Relaxed point defects in MgCd2Se2S (Cmc21)

Each is one defect in a periodic cell, named by the atoms that it adds and removes. Nearby atoms may have rearranged, and its site needn't be the most stable one. Unless it was free, the lattice is the bulk crystal's, which may come from another functional.

One interstitial Zn atom (Cd24Mg12S12Se24Zn), relaxed in r2SCAN with the lattice free:
73
Lattice="-12.7677 0 0 0 0.0179 13.8087 19.1516 10.965 -20.6987" pbc="T T T"
Cd 10.72 9.698 -17.354
Cd 14.823 9.698 -17.354
Mg 6.388 9.788 -17.188
Se 10.708 9.71 -14.692
Se 14.834 9.71 -14.692
S 6.388 9.813 -14.739
Cd 4.324 8.561 -13.884
Cd 8.451 8.561 -13.884
Mg 12.771 8.455 -13.798
S 12.771 8.436 -11.332
Se 4.347 8.609 -11.221
Se 8.428 8.609 -11.221
Cd 10.723 9.703 -10.457
Cd 14.82 9.703 -10.457
Cd 4.401 6.095 -10.378
Cd 8.374 6.095 -10.378
Mg 0.004 6.215 -10.306
Mg 6.388 9.895 -10.31
S 0.004 6.177 -7.858
Se 10.721 9.682 -7.793
Se 14.822 9.682 -7.793
S 6.388 9.891 -7.845
Se 4.358 6.07 -7.726
Se 8.417 6.07 -7.726
Cd -2.063 4.933 -7.012
Cd 2.071 4.933 -7.012
Cd 4.348 8.619 -6.977
Cd 8.427 8.619 -6.977
Mg 12.771 8.427 -6.885
Mg 6.388 4.767 -6.838
S 6.388 4.785 -4.383
S 12.771 8.474 -4.433
Se -2.05 4.924 -4.349
Se 2.057 4.924 -4.349
Se 4.328 8.583 -4.314
Se 8.447 8.583 -4.314
Cd -2.074 2.368 -3.628
Cd 2.081 2.368 -3.628
Cd 4.323 6.042 -3.537
Cd 8.452 6.042 -3.537
Mg 0.004 6.219 -3.478
Mg -6.38 2.532 -3.424
Se -2.116 2.339 -0.978
Se 2.124 2.339 -0.978
S -6.38 2.539 -0.966
S 0.004 6.268 -1.036
Se 4.318 6.044 -0.867
Se 8.457 6.044 -0.867
Cd -2.018 4.897 -0.169
Cd 2.026 4.897 -0.169
Cd -8.407 1.234 -0.132
Cd -4.354 1.234 -0.132
Mg 0.004 1.184 0.003
Mg 6.388 4.785 0.03
Zn 0.004 3.697 1.347
S 0.004 1.084 2.534
Se -8.425 1.269 2.543
Se -4.336 1.269 2.543
S 6.388 4.808 2.492
Se -2.121 4.981 2.625
Se 2.128 4.981 2.625
Cd -2.089 2.384 3.382
Cd 2.096 2.384 3.382
Mg -6.38 2.556 3.459
S -6.38 2.563 5.918
Se -2.054 2.404 6.03
Se 2.061 2.404 6.03
Cd -8.415 1.277 6.78
Cd -4.345 1.277 6.78
Mg 0.004 1.11 6.903
S 0.004 1.149 9.355
Se -8.403 1.266 9.436
Se -4.358 1.266 9.436
